Relaxed structures from a DFT study of the gas-phase ligand exchange SiH(CH3)3 + Zn(C2H5)2 → SiH(CH2CH3)(CH3)2 + Zn(C2H5)(CH3)

They can include metastable forms and fragments. Learned potentials proposed many of the starting structures.

A free molecule (4 C, 12 H and 1 Si atoms, singlet), relaxed in ωB97X-D3(BJ):
17
pbc="F F F"
C -0.005 2.26 0.413
H 0.914 2.317 -0.192
H -0.562 3.197 0.251
H 0.305 2.238 1.472
C -0.836 1.024 0.052
H -1.133 1.059 -1.011
H -1.778 1.016 0.628
Si 0.053 -0.6 0.362
H 0.391 -0.68 1.816
C 1.643 -0.675 -0.626
H 2.331 0.138 -0.348
H 2.167 -1.63 -0.459
H 1.435 -0.588 -1.705
C -1.056 -2.041 -0.09
H -1.993 -2.02 0.489
H -0.558 -3.004 0.108
H -1.318 -2.01 -1.16
